Relaxed structures: amorphous SiO2/HfO2 with an oxide layer of 50% Li and 50% Y

Each slab has the added oxide between SiO2 below and HfO2 above. Learned potentials melted, quenched and relaxed it. DFT then relaxed only its middle, for up to 12 steps.

A slab (Hf24Li4O104Si24Y4), relaxed in r2SCAN:
160
Lattice="10.5 0 0 0 10.5 0 0 0 28" pbc="T T F"
O 1.267 0.123 5.093
O 0.49 7.967 5.198
O 6.557 0.323 5.288
O 2.345 2.781 5.265
O 9.202 10.196 5.334
O 3.813 0.568 5.405
O 9.549 5.747 5.586
Si 2.338 1.19 5.723
O 5.148 8.707 5.694
Si 0.176 9.542 5.665
O 1.743 5.409 5.75
O 7.135 4.186 5.911
O 4.388 4.452 5.978
Si 0.481 6.482 5.983
O 7.004 6.656 6.007
Si 5.132 10.328 5.95
Si 2.765 4.144 6.12
Si 7.849 10.387 6.218
Si 8.097 5.47 6.287
Si 6.256 7.944 6.625
Si 5.749 4.013 6.802
O 7.51 8.94 6.889
O 1.971 1.234 7.306
O 0.181 9.492 7.279
O 5.652 2.505 7.356
O 7.8 0.941 7.48
O 5.297 0.058 7.576
O 0.517 6.892 7.557
O 2.685 3.723 7.691
O 8.501 5.274 7.862
O 5.387 7.601 7.956
Si 6.307 1.23 8.127
O 5.978 4.854 8.192
Si 0.326 8.301 8.348
Si 2.272 2.344 8.436
O 3.554 5.91 8.648
Si 5.14 6.183 8.771
O 0.924 2.999 9.148
O 1.661 8.828 9.111
Si 8.274 4.874 9.409
O 9.651 8.095 9.404
O 6.545 1.168 9.723
O 2.962 1.607 9.705
O 7.527 3.474 9.757
Li 8.292 0.035 9.928
O 1.609 5.61 10.044
O 9.704 4.704 10.094
Si 0.725 4.274 10.15
O 7.566 6.1 10.192
Si 3.241 5.908 10.299
O 5.044 6.27 10.409
Si 2.019 8.737 10.669
Si 7.23 2.275 10.806
O 3.029 7.517 10.853
Si 9.684 8.256 11.04
Si 2.346 1.095 11.153
O 8.643 1.529 11.222
O 0.731 1.05 11.337
O 3.512 4.496 11.275
O 8.611 9.391 11.281
O 2.874 10.026 11.252
O 0.681 8.613 11.518
O 1.026 3.753 11.661
Si 7.775 6.389 11.807
O 9.313 6.936 11.898
O 6.256 2.595 12.019
Y 4.81 8.31 12.184
Si 9.917 1.311 12.329
O 2.969 2.091 12.283
Si 2.493 3.685 12.311
O 6.801 7.555 12.335
O 5.861 10.26 12.605
O 7.583 5.089 12.714
Y 5.39 4.689 12.984
O 3.993 6.496 12.955
O 9.862 2.615 13.277
Y 7.842 9.502 13.339
O 9.783 0.128 13.424
Li 9.284 4.412 13.431
O 2.595 4.312 13.762
Hf 5.754 1.375 13.861
O 5.157 3.144 14.408
O 1.291 7.177 14.417
O 5.122 8.374 14.436
O 7.574 1.017 14.466
Hf 2.889 6.137 14.588
O 8.231 7.817 14.821
O 5.169 5.721 15.046
Hf 9.303 2.05 15.216
O 4.768 0.361 15.313
O 9.248 4.065 15.323
Hf 6.511 7.078 15.517
Si 4.664 9.321 15.69
Y 10.313 7.742 15.8
Li 4.771 4.054 16.043
O 3.267 8.81 16.306
O 0.324 1.791 16.506
O 2.556 5.544 16.477
O 5.931 8.716 16.634
O 7.949 2.351 16.753
O 7.13 5.752 16.958
Hf 8.886 4.667 17.158
O 10.031 6.163 17.153
O 0.736 8.995 17.39
O 8.383 8.975 17.888
O 4.509 4.323 18.073
Hf 2.852 5.48 18.347
Hf 2.772 8.998 18.255
Hf 0.802 2.078 18.439
O 4.455 6.93 18.381
O 9.72 3.365 18.519
O 4.499 9.964 18.519
Hf 8.077 2.06 18.641
Hf 6.346 9.055 18.61
Hf 5.928 5.565 18.659
Hf 9.989 9.345 18.835
O 9.684 0.773 18.864
O 1.943 3.696 19.031
O 1.848 0.266 19.059
O 7.201 3.869 19.086
O 2.021 7.309 19.128
O 6.974 0.417 19.161
Li 4.751 1.254 19.244
O 7.005 7.266 19.236
O 0.527 2.041 20.773
O 5.773 2.046 20.779
O 0.519 5.545 20.777
O 5.771 5.54 20.764
O 0.52 9.035 20.779
O 5.774 9.036 20.772
O 3.051 2.039 20.972
O 8.3 2.043 20.967
O 3.045 5.54 20.966
O 8.298 5.543 20.976
O 3.048 9.038 20.967
O 8.299 9.044 20.98
Hf 1.936 0.289 21.258
Hf 7.187 0.293 21.263
Hf 1.935 3.79 21.256
Hf 7.184 3.793 21.257
Hf 1.93 7.29 21.261
Hf 7.186 7.292 21.257
Hf 4.521 5.539 22.349
Hf 4.519 2.04 22.362
Hf 9.771 2.042 22.356
Hf 9.769 5.542 22.364
Hf 4.52 9.037 22.355
Hf 9.771 9.041 22.366
O 0.564 0.292 22.729
O 5.813 0.289 22.73
O 0.564 3.793 22.729
O 5.814 3.797 22.729
O 0.563 7.292 22.739
O 5.812 7.286 22.725
O 3.373 0.288 22.785
O 8.624 0.298 22.791
O 3.373 3.791 22.783
O 8.622 3.79 22.786
O 3.373 7.29 22.782
O 8.621 7.293 22.791

A slab (Hf24Li4O104Si24Y4), relaxed in r2SCAN:
160
Lattice="10.5 0 0 0 10.5 0 0 0 29" pbc="T T F"
O 7.506 3.908 5.478
O 5.923 6.235 5.668
O 10.264 2.8 5.756
Si 6.281 4.722 6.239
Si 8.931 3.667 6.264
O 4.933 3.802 6.311
O 3.517 6.931 6.297
O 5.306 8.948 6.31
O 1.143 0.468 6.386
O 2.437 2.69 6.392
Si 5.055 7.336 6.534
O 4.754 1.205 6.604
O 9.44 5.187 6.574
Si 0.943 2.064 6.671
O 1.452 8.335 6.792
Si 3.985 2.627 6.941
O 1.377 5.684 7.117
Si 2.263 7.018 7.3
Si 4.836 10.209 7.268
Si 1.723 9.815 7.371
O 8.547 2.899 7.647
O 6.855 5.044 7.729
O 3.308 9.922 7.696
Si 10.419 5.594 7.795
O 5.298 7.05 8.121
O 0.447 2.175 8.241
O 3.798 2.827 8.545
O 10.167 6.987 8.572
O 5.816 10.239 8.574
Si 6.586 6.3 8.713
Si 9.658 3 8.826
O 7.691 7.498 8.778
O 1.031 9.946 8.792
O 2.628 7.058 8.88
O 10.247 4.505 8.978
Si 9.059 7.551 9.674
Si 3.712 3.56 9.963
O 9.566 9.032 10.038
O 2.902 4.944 10.075
O 9.216 2.34 10.205
O 5.322 3.647 10.231
Si 0.669 9.292 10.221
Si 5.599 10.118 10.165
O 6.09 6.049 10.345
O 5.666 8.55 10.44
Si 2.473 6.57 10.462
O 4.14 0.115 10.677
O 1.478 7.957 10.752
Li 10.244 5.487 10.921
O 3.128 2.486 11.012
O 7.766 4.267 10.975
O 8.922 6.727 11.009
O 6.709 0.383 11.063
Si 6.211 4.547 11.204
O 0.84 10.425 11.337
O 3.824 6.974 11.435
Si 5.435 7.318 11.4
Si 8.781 3.136 11.545
Si 3.723 1.213 11.784
O 1.453 5.85 11.93
O 10.096 3.914 12.068
Si 6.689 1.122 12.527
O 7.855 2.253 12.516
O 5.1 1.671 12.622
O 5.601 4.697 12.626
O 6.33 7.406 12.698
Li 8.306 7.514 12.651
Si 1.131 0.023 12.924
O 2.685 0.73 12.92
Si 0.917 4.549 12.933
O 2.086 3.539 13.148
Y 2.682 7.328 13.545
O 7.061 0.157 13.748
O 10.49 0.781 13.713
O 4.332 8.883 13.65
O 1.524 9.161 13.693
Y 4.047 3.631 14.025
O 0.251 5.117 14.298
Li 6.249 5.587 14.258
Hf 6.152 8.89 14.443
O 8.238 8.304 14.472
O 3.895 5.76 14.616
O 5.767 3.198 15.134
Y 3.257 10.198 15.149
Y 9.051 0.405 15.299
O 3.151 2.03 15.374
O 7.923 5.152 15.423
O 6.124 7.209 15.55
O 8.444 2.521 15.607
O 2.711 7.955 15.739
Hf 9.757 4.067 15.874
Hf 8.183 7.036 16.005
O 5.255 9.912 16.02
O 0.574 2.521 16.122
Hf 4.246 6.646 16.442
Si 2.068 2.087 16.56
Hf 6.817 3.428 16.648
O 10.256 9.062 16.63
O 10.021 6.115 16.706
O 7.876 9.943 16.94
O 2.079 0.472 16.993
Hf 1.092 7.614 17.124
O 5.591 5.124 17.231
O 2.441 5.857 17.316
O 6.332 1.819 17.727
O 9.027 3.956 17.774
O 2.522 2.882 17.912
O 7.852 7.204 18.033
O 5.021 7.671 18.002
Hf 6.06 10.421 18.003
O 2.282 8.534 18.343
Hf 9.21 9.234 18.497
Hf 2.418 4.612 18.821
Hf 9.3 5.775 18.808
O 10.345 7.568 18.804
Hf 2.317 10.334 18.884
Hf 5.901 6.202 18.953
O 4.283 10.374 19.195
O 0.287 10.307 19.319
O 0.535 4.839 19.409
O 7.499 9.94 19.393
Li 9.158 2.599 19.543
O 4.209 5.072 19.453
O 7.514 5.061 19.469
O 2.298 6.319 21.046
O 5.796 6.323 21.045
O 9.302 6.319 21.049
O 2.299 1.071 21.062
O 5.8 1.075 21.062
O 9.3 1.071 21.063
O 2.299 3.789 21.247
O 5.801 3.794 21.249
O 9.303 3.79 21.245
O 2.298 9.044 21.253
O 5.8 9.048 21.257
O 9.298 9.044 21.253
Hf 0.551 4.906 21.528
Hf 4.049 4.905 21.527
Hf 7.553 4.906 21.526
Hf 0.549 10.158 21.545
Hf 4.049 10.158 21.544
Hf 7.55 10.16 21.547
Hf 2.3 2.321 22.644
Hf 5.801 2.324 22.644
Hf 9.302 2.324 22.644
Hf 2.298 7.565 22.635
Hf 5.798 7.566 22.635
Hf 9.299 7.567 22.637
O 0.553 1.024 23.021
O 4.051 1.024 23.02
O 7.551 1.026 23.021
O 0.552 6.27 23.005
O 4.048 6.269 23.003
O 7.547 6.271 22.999
O 0.549 3.468 23.063
O 4.049 3.467 23.06
O 7.553 3.469 23.059
O 0.547 8.712 23.066
O 4.047 8.71 23.064
O 7.55 8.712 23.068

A slab (Hf24Li4O104Si24Y4), relaxed in r2SCAN:
160
Lattice="10.5 0 0 0 10.5 0 0 0 28" pbc="T T F"
O 0.204 5.249 5.16
O 2.096 7.242 5.293
O 9.776 2.42 5.414
O 10 7.893 5.515
O 7.37 8.236 5.498
O 7.091 1.838 5.56
O 4.869 7.239 5.629
O 8.949 10.359 5.624
Si 0.604 6.722 5.78
Si 8.625 1.405 6.046
Si 10.411 3.842 5.997
Si 3.409 7.758 6.138
Si 8.78 8.806 6.096
O 4.255 3.054 6.165
O 3.461 9.398 6.162
Si 5.748 2.313 6.447
Si 6.324 7.329 6.351
O 7.015 5.874 6.54
O 1.421 3.504 6.579
O 9.135 4.276 6.909
O 5.224 0.851 6.969
Si 2.862 2.906 7.086
Si 3.783 0.12 7.193
O 2.651 1.291 7.156
O 6.499 3.457 7.319
Si 7.624 4.631 7.364
O 0.657 6.54 7.397
O 3.221 7.095 7.616
O 8.755 1.414 7.689
O 8.639 8.682 7.745
O 6.136 8.044 7.814
Si 1.826 6.92 8.439
O 3.176 3.6 8.545
Si 7.291 8.768 8.704
O 3.758 9.966 8.654
O 7.843 4.937 8.927
O 7.026 10.352 8.952
Si 8.132 1.093 9.141
O 1.503 8.378 9.158
O 1.813 5.652 9.502
Si 2.71 9.421 9.762
O 7.597 2.455 9.856
Si 2.66 4.247 9.921
O 9.392 0.605 10.034
O 7.408 8.142 10.199
Si 7.745 4.037 10.299
Li 10.476 7.683 10.367
O 2.1 0.21 10.496
O 2.075 2.947 10.716
O 3.919 4.836 10.677
O 3.466 8.307 10.651
O 6.444 4.389 11.167
O 9.037 4.375 11.219
Si 2.697 1.536 11.357
O 4.286 1.455 11.488
O 9.858 9.037 11.483
Si 9.294 0.099 11.566
Si 7.106 8.814 11.677
Si 5.069 4.969 11.783
O 7.628 10.37 11.789
O 5.205 6.592 11.923
Si 4.308 7.939 11.965
O 5.541 9.042 11.988
O 10.095 6.641 12.067
Si 9.744 5.067 12.538
O 9.832 0.875 12.787
O 2.056 1.285 12.814
O 7.915 7.981 12.819
Si 9.572 8.022 12.79
O 0.553 4.295 13.066
O 4.677 4.258 13.146
Y 5.635 1.07 13.185
O 3.426 8.001 13.285
O 8.913 5.133 13.924
Li 1.813 8.769 13.894
O 10.329 8.63 14.034
Si 2.43 1.371 14.387
O 3.936 1.927 14.573
O 5.562 9.976 14.595
O 6.428 2.545 14.722
Y 10.214 0.361 14.895
Hf 10.301 3.867 14.945
O 9.138 2.29 14.959
Y 4.939 7.936 14.968
O 2.137 10.323 14.95
O 1.291 2.304 15.077
Hf 5.048 4.022 15.111
O 5.788 5.878 15.126
Li 4.772 0.73 15.784
Hf 7.685 2.369 16.384
O 8.634 0.413 16.516
O 8.828 4.231 16.499
O 0.814 4.603 16.643
O 3.431 7.731 16.615
O 3.654 4.457 16.657
Y 7.449 6.013 16.761
O 8.645 7.935 16.793
O 6.242 3.93 16.91
O 6.055 7.989 16.882
O 0.663 0.507 16.953
O 0.966 7.771 16.993
O 6.219 0.798 17.071
Li 1.824 2.167 17.114
O 3.337 0.897 17.204
Hf 2.14 6.059 17.269
Hf 7.421 9.502 17.325
Hf 2.119 9.599 17.254
O 8.712 2.449 18.281
Hf 9.975 4.226 18.322
Hf 4.882 4.392 18.384
Hf 4.72 7.737 18.431
Hf 9.942 7.746 18.387
Hf 4.806 0.657 18.498
Hf 9.922 0.797 18.468
O 8.905 5.957 18.498
O 3.54 6.049 18.69
O 3.551 9.37 18.667
O 6.08 5.994 18.761
O 8.789 9.543 18.779
O 0.744 2.529 18.854
O 0.885 5.945 18.876
O 0.851 9.498 18.918
O 6.067 9.466 18.938
O 5.412 2.529 18.968
O 4.858 0.748 20.563
O 10.11 0.749 20.562
O 4.858 4.248 20.565
O 10.109 4.247 20.559
O 4.859 7.747 20.561
O 10.108 7.753 20.561
O 7.387 0.746 20.762
O 2.137 0.752 20.756
O 7.385 4.244 20.758
O 2.137 4.251 20.758
O 7.386 7.749 20.76
O 2.136 7.753 20.753
Hf 1.023 2.501 21.044
Hf 6.271 2.495 21.048
Hf 1.023 6.003 21.042
Hf 6.272 5.997 21.047
Hf 1.02 9.502 21.042
Hf 6.272 9.498 21.047
Hf 3.606 0.749 22.148
Hf 8.86 0.747 22.15
Hf 3.608 4.25 22.149
Hf 8.859 4.246 22.145
Hf 8.859 7.75 22.148
Hf 3.606 7.751 22.145
O 4.903 2.498 22.521
O 10.154 2.501 22.518
O 4.905 6.002 22.521
O 10.155 6.002 22.515
O 4.897 9.498 22.515
O 10.15 9.502 22.517
O 2.461 2.502 22.573
O 7.712 2.498 22.575
O 2.462 6.003 22.569
O 7.714 5.997 22.57
O 2.456 9.502 22.572
O 7.708 9.498 22.58

A slab (Hf24Li4O104Si24Y4), relaxed in r2SCAN:
160
Lattice="10.5 0 0 0 10.5 0 0 0 28" pbc="T T F"
O 7.592 0.254 5.148
O 5.003 0.852 5.138
O 8.409 8.034 5.153
O 2.281 0.068 5.424
O 10.147 10.115 5.374
O 7.334 5.437 5.525
O 4.732 4.597 5.588
O 6.743 2.852 5.694
Si 8.635 9.6 5.676
Si 6.46 1.243 5.808
Si 3.574 0.929 5.936
O 3.147 2.494 5.891
O 2.041 4.934 5.862
O 9.927 5.965 5.958
Si 8.407 6.592 5.984
Si 6.264 4.363 6.143
Si 3.355 4.049 6.276
Si 0.918 10.482 6.322
Si 0.693 5.272 6.729
O 0.814 1.424 7.045
O 8.428 9.501 7.285
O 3.861 0.274 7.412
O 6.341 0.931 7.401
O 0.218 3.897 7.394
O 7.872 6.981 7.476
O 0.94 9.397 7.526
O 5.873 8.886 7.592
O 6.105 4.55 7.775
O 3.555 4.084 7.902
O 1.153 6.205 7.957
Si 7.405 8.448 7.98
Si 0.314 2.493 8.135
Si 5.293 10.36 8.053
O 9.287 2.164 8.528
Li 7.131 2.147 8.615
Si 4.897 4.13 8.816
Si 0.637 9.548 9.128
O 5.379 2.65 9.251
O 1.268 2.288 9.427
Si 0.971 6.718 9.431
O 0.048 8.059 9.503
O 5.286 0.084 9.646
O 7.472 8.285 9.582
O 2.001 10.189 9.733
O 9.995 0 9.752
O 7.606 0.831 9.953
Si 9.107 1.341 9.999
O 4.567 5.091 10.101
O 0.453 5.352 10.108
O 2.267 7.305 10.231
Si 2.037 1.192 10.431
Si 5.122 1.548 10.616
O 3.525 1.723 10.661
Li 7.958 6.779 10.82
Y 7.033 9.619 11.179
O 9.269 2.173 11.371
O 6.035 2.436 11.601
O 8.908 5.272 11.612
Si 10.496 5.294 11.662
Si 4.385 5.36 11.707
O 1.349 1.095 11.838
Si 2.129 7.414 11.856
O 5.302 0.065 12.019
O 5.95 5.481 12.206
O 0.711 6.671 12.241
O 3.613 6.762 12.188
Y 7.575 3.62 12.438
O 0.826 4.139 12.482
O 3.511 4.241 12.486
O 7.051 7.829 12.513
O 1.958 8.758 12.764
Y 0.077 1.809 13.275
Si 6.604 6.549 13.367
Si 2.178 4.283 13.466
O 9.97 9.991 13.536
Si 5.223 0.02 13.644
O 9.105 3.264 13.945
Si 0.917 9.407 13.923
O 4.53 1.437 14.118
O 7.822 5.753 14.053
O 4.46 9.238 14.175
O 2.024 2.911 14.32
O 2.164 5.623 14.334
O 6.718 0.248 14.383
O 6.402 3.573 14.544
O 5.387 6.551 14.468
O 1.624 0.2 14.679
Y 3.367 7.561 14.916
Li 8.563 9.729 14.927
Li 0.487 6.273 15.075
O 0.948 8.223 15.067
Hf 3.003 1.456 15.425
Hf 8.339 4.323 15.467
Hf 6.161 1.806 15.668
Hf 5.285 4.935 15.802
O 8.02 2.416 16.248
O 4.526 3.097 16.229
O 9.788 5.404 16.336
O 4.545 0.607 16.578
O 3.75 5.973 16.624
O 2.926 8.864 16.699
O 6.882 5.023 16.79
O 9.342 9.182 16.771
Hf 0.861 8.873 17.146
O 2.469 2.128 17.277
O 10.13 2.256 17.593
O 6.267 9.024 17.747
O 6.297 1.935 17.885
O 1.11 7.055 17.932
Hf 4.335 9.291 18.054
Hf 4.389 2.253 18.192
Hf 8.261 2.293 18.312
Hf 10.041 5.621 18.291
O 1.064 10.443 18.303
Hf 2.785 5.776 18.413
Hf 8.118 9.09 18.373
O 1.174 4.497 18.498
Hf 1.113 1.876 18.66
O 3.895 4.069 18.922
O 9.048 7.402 18.924
O 3.803 7.518 18.948
O 8.7 0.434 18.969
O 3.88 0.485 19.023
O 8.882 4.089 18.977
O 2.405 2.234 20.589
O 7.654 2.237 20.6
O 2.402 5.738 20.593
O 7.65 5.74 20.606
O 2.401 9.229 20.589
O 7.648 9.233 20.602
O 4.934 2.233 20.79
O 10.181 2.235 20.794
O 4.933 5.733 20.787
O 10.179 5.735 20.794
O 4.93 9.231 20.795
O 10.177 9.23 20.798
Hf 3.82 0.482 21.072
Hf 9.069 0.483 21.084
Hf 3.819 3.982 21.072
Hf 9.066 3.983 21.087
Hf 3.816 7.481 21.075
Hf 9.063 7.483 21.088
Hf 1.159 2.231 22.177
Hf 6.404 2.232 22.184
Hf 1.153 5.732 22.18
Hf 6.398 5.732 22.187
Hf 1.157 9.229 22.179
Hf 6.402 9.231 22.187
O 2.452 0.479 22.543
O 2.452 3.978 22.546
O 0.012 0.483 22.607
O 5.257 0.483 22.606
O 7.699 0.484 22.555
O 0.011 3.985 22.608
O 5.255 3.985 22.604
O 7.698 3.98 22.561
O 0.01 7.48 22.611
O 2.452 7.484 22.553
O 5.255 7.479 22.606
O 7.698 7.487 22.567

A slab (Hf24Li4O104Si24Y4), relaxed in r2SCAN:
160
Lattice="10.5 0 0 0 10.5 0 0 0 28" pbc="T T F"
O 1.678 7.81 5.096
O 2.26 10.498 5.329
O 1.025 2.388 5.538
O 1.518 5.007 5.594
O 9.948 6.637 5.561
O 4.038 8.484 5.748
O 7.526 5.428 5.867
Si 1.042 6.544 5.877
Si 2.509 8.99 5.854
Si 2.102 1.363 6.204
O 3.497 2.172 6.194
O 5.216 6.1 6.229
O 5.747 3.474 6.268
Si 0.705 3.779 6.313
O 9.637 4.157 6.287
O 5.687 0.768 6.354
Si 9.001 5.64 6.415
Si 6.244 4.941 6.714
Si 4.978 2.168 6.808
Si 4.938 7.596 6.756
O 6.199 8.6 7.028
O 2.074 9.091 7.406
O 1.365 6.654 7.476
Si 6.011 10.142 7.495
O 1.629 1.094 7.752
O 0.963 3.523 7.915
O 8.922 6.267 7.907
O 4.189 7.248 8.124
O 7.383 0.137 8.163
O 9.574 1.588 8.212
O 6.573 4.87 8.321
Si 1.471 7.997 8.402
O 4.911 2.234 8.451
O 4.709 10.22 8.521
Si 0.591 2.062 8.556
O 10.448 8.305 8.829
Si 8.236 1.189 9.031
Li 8.814 9.229 8.97
O 7.493 2.556 9.345
Si 9.609 6.862 9.257
Si 4.647 0.998 9.513
Si 6.834 4.01 9.689
Si 3.833 7.346 9.75
O 2.258 7.766 9.747
O 8.353 7.681 9.988
O 0.01 5.957 10.108
O 3.217 1.143 10.203
O 0.882 2.237 10.152
O 3.98 5.809 10.225
O 8.808 0.285 10.262
O 5.481 3.722 10.528
O 5.758 0.735 10.638
O 7.87 4.811 10.608
O 4.38 8.339 10.849
Li 0.327 4.438 10.896
Si 2.287 2.163 11.02
O 2.912 3.643 11.15
Si 4.267 4.568 11.176
Si 8.073 7.981 11.568
O 6.77 8.914 11.599
Si 8.88 0.117 11.912
Si 6.118 10.373 11.997
Si 8.331 4.995 12.196
O 9.22 9.031 12.152
O 9.82 4.469 12.449
O 8.097 6.633 12.425
O 7.481 0.72 12.452
O 2.04 1.584 12.477
O 10.032 1.005 12.573
O 4.716 4.944 12.685
Y 3.354 8.709 12.764
O 4.925 10.223 13.013
O 7.368 4.113 13.129
Li 8.71 2.688 13.292
O 2.862 6.642 13.327
Si 0.985 0.712 13.355
O 1.352 9.658 13.374
Li 0.716 5.532 13.525
Si 4.284 6.094 13.801
O 5.175 7.5 13.843
O 7.84 9.625 14.648
O 0.791 1.324 14.805
O 0.588 6.962 14.804
Y 6.246 3.553 14.886
O 0.897 4.346 14.987
Y 9.852 8.67 15.002
O 8.518 2.466 15.22
O 4.615 5.351 15.201
Hf 6.536 8.295 15.169
O 8.134 7.107 15.374
O 5.507 1.659 15.458
Hf 10.446 2.868 15.716
Hf 0.955 5.937 16.376
Y 7.75 0.763 16.628
O 3.227 9.681 16.642
O 6.127 9.63 16.723
O 9.62 4.75 16.838
O 9.546 9.942 16.767
Hf 4.519 0.687 16.938
O 6.606 4.503 16.86
O 2.696 4.673 16.921
O 6.07 7.09 16.871
Hf 8.05 6.138 17.166
O 2.529 7.103 17.169
Hf 4.279 5.953 17.286
O 10.077 7.255 17.298
O 0.669 2.653 17.594
O 3.236 1.855 17.788
O 5.994 1.591 18.027
O 8.341 2.396 18.121
Hf 2.846 8.785 18.34
Hf 6.506 3.356 18.536
Hf 2.539 3.484 18.455
Hf 6.166 8.586 18.534
Hf 9.617 8.887 18.453
Hf 9.745 3.692 18.607
O 7.923 7.511 18.598
O 4.465 7.403 18.745
O 4.527 4.507 18.81
O 1.014 9.551 18.926
O 4.521 9.973 18.928
O 8.025 4.84 19.019
O 7.903 9.992 18.951
O 0.968 4.779 19.06
O 2.742 3.531 20.644
O 6.244 3.532 20.646
O 9.744 3.533 20.648
O 2.744 8.782 20.633
O 6.241 8.784 20.634
O 9.744 8.787 20.632
O 2.743 0.808 20.828
O 6.243 0.808 20.831
O 9.743 0.812 20.829
O 2.744 6.055 20.839
O 6.244 6.056 20.837
O 9.744 6.058 20.828
Hf 0.993 4.941 21.128
Hf 4.493 4.942 21.129
Hf 7.994 4.941 21.13
Hf 0.992 10.193 21.115
Hf 4.492 10.192 21.114
Hf 7.993 10.195 21.114
Hf 2.743 2.274 22.224
Hf 6.243 2.274 22.226
Hf 9.744 2.274 22.227
Hf 2.744 7.53 22.22
Hf 6.245 7.53 22.22
Hf 9.744 7.529 22.215
O 0.993 1.125 22.646
O 4.492 1.125 22.644
O 7.993 1.125 22.648
O 0.994 3.567 22.6
O 4.492 3.567 22.599
O 7.992 3.567 22.602
O 0.989 6.38 22.65
O 7.997 6.381 22.65
O 0.992 8.82 22.586
O 4.491 8.821 22.587
O 7.99 8.82 22.583
O 4.494 6.38 22.653

A slab (Hf24Li4O104Si24Y4), relaxed in r2SCAN:
160
Lattice="10.5 0 0 0 10.5 0 0 0 28" pbc="T T F"
O 0.426 2.668 5.005
O 3.056 2.138 5.127
O 5.72 2.302 5.07
O 8.345 2.953 5.157
O 6.562 4.777 5.635
Si 6.883 3.196 5.765
Si 4.426 1.811 5.918
Si 9.728 3.36 5.865
Si 1.737 2.535 5.96
O 10.031 4.957 5.99
O 4.343 6.039 5.96
O 3.531 8.483 6.038
O 1.696 6.511 6.138
O 4.562 0.267 6.294
Si 3.181 6.99 6.54
O 1.871 3.975 6.729
Si 5.746 5.693 6.684
Si 0.891 5.282 6.83
O 1.403 1.349 7.037
O 6.633 6.939 7.172
Si 4.098 9.515 7.161
O 4.299 2.592 7.341
O 6.863 2.815 7.36
O 9.836 2.84 7.419
O 9.449 0.381 7.894
Si 0.095 1.511 7.992
O 5.412 4.876 8.046
O 5.341 8.984 8.05
O 10.277 8.105 8.134
Si 5.512 3.273 8.16
O 3.284 7.019 8.174
O 7.892 8.933 8.222
O 2.936 9.624 8.312
Li 7.556 0.954 8.383
O 0.522 5.616 8.369
Si 6.588 8.017 8.376
Si 9.379 9.349 8.638
Si 0.32 6.986 9.203
Si 3.002 8.232 9.43
O 0.457 1.755 9.557
O 5.555 2.846 9.682
O 1.551 7.643 9.926
O 6.678 7.69 9.932
O 7.038 0.774 10.224
O 9.472 9.503 10.21
O 9.827 6.48 10.418
O 4.063 7.275 10.354
O 9.713 3.781 10.734
O 2.968 9.472 10.688
Si 6.018 1.835 10.858
Si 10.481 2.362 10.967
Y 7.577 9.277 11.123
O 4.676 1.02 11.366
Si 9.83 5.245 11.436
Si 4.776 7.351 11.745
O 9.5 1.367 11.783
Si 3.905 10.118 11.752
O 1.226 2.658 11.99
O 5.145 8.992 12.036
O 6.052 6.379 12.05
O 6.304 2.67 12.21
O 8.479 5.4 12.342
O 0.647 5.163 12.426
Si 7.373 6.441 12.947
O 3.785 6.873 12.973
O 3.15 0.223 13.059
Li 7.544 3.691 13.122
Si 1.264 3.827 13.135
O 7.734 10.453 13.118
Si 8.892 1.053 13.245
O 7.833 7.964 13.167
Y 4.599 2.043 13.579
O 2.738 3.736 13.85
O 8.462 2.387 14.06
O 9.994 0.471 14.322
O 7.099 5.734 14.39
O 5.539 0.25 14.523
O 0.37 3.505 14.473
Si 3.939 7.434 14.474
O 5.388 8.092 14.648
Y 1.695 10.4 14.646
O 2.642 8.392 14.709
Hf 6.887 9.284 14.673
O 3.422 1.619 15.488
O 5.84 2.639 15.647
Hf 9.737 2.207 15.671
O 3.854 6.415 15.76
Hf 2.105 3.357 15.864
Si 7.492 6.131 15.911
O 1.123 1.502 15.98
O 1.316 5.35 16.306
O 8.879 5.423 16.287
O 7.581 7.719 16.258
Hf 4.998 0.745 16.417
Y 1.853 7.377 16.496
O 0.857 9.375 16.655
O 6.801 10.096 16.659
O 6.394 5.302 16.796
O 8.29 2.48 17.015
O 3.601 3.986 17.125
O 0.332 3.351 17.157
O 3.755 9.813 17.173
Hf 6.559 3.263 17.302
Li 2.08 0.445 17.384
Hf 10.248 5.282 17.647
Hf 4.542 5.807 17.637
O 5.283 1.893 18.121
O 0.237 7.167 18.175
O 5.554 7.472 18.237
Hf 7.061 8.837 18.202
O 3.032 6.979 18.361
O 10.26 0.798 18.469
Hf 0.178 9.343 18.498
O 2.275 1.737 18.635
Hf 3.931 8.752 18.859
Hf 0.436 2.539 19.011
Hf 3.704 3.026 18.956
O 5.301 4.461 19.071
O 8.782 9.159 19.106
O 9.539 4.268 19.235
O 2.042 9.451 19.346
O 5.658 9.74 19.33
O 2.036 4.226 19.402
Li 1.287 6.826 19.714
O 0.358 3.025 21.007
O 3.86 3.025 21.003
O 7.368 3.023 21.007
O 0.357 8.276 20.996
O 3.859 8.277 20.997
O 7.363 8.272 20.999
O 0.357 0.303 21.19
O 3.862 0.303 21.193
O 7.361 0.3 21.188
O 3.857 5.549 21.2
O 7.36 5.549 21.199
O 0.356 5.55 21.199
Hf 2.105 4.436 21.489
Hf 5.608 4.437 21.491
Hf 9.108 4.432 21.494
Hf 2.107 9.689 21.477
Hf 5.61 9.686 21.48
Hf 9.109 9.682 21.477
Hf 0.358 1.768 22.586
Hf 3.861 1.772 22.585
Hf 7.361 1.765 22.586
Hf 0.356 7.024 22.582
Hf 3.856 7.025 22.583
Hf 7.359 7.022 22.585
O 2.105 8.316 22.949
O 2.108 0.621 23.005
O 5.613 0.621 23.009
O 9.107 0.616 23.006
O 2.11 3.062 22.96
O 5.608 3.063 22.96
O 9.109 3.06 22.968
O 2.105 5.875 23.013
O 5.608 5.877 23.012
O 9.106 5.873 23.016
O 5.604 8.317 22.955
O 9.108 8.315 22.955
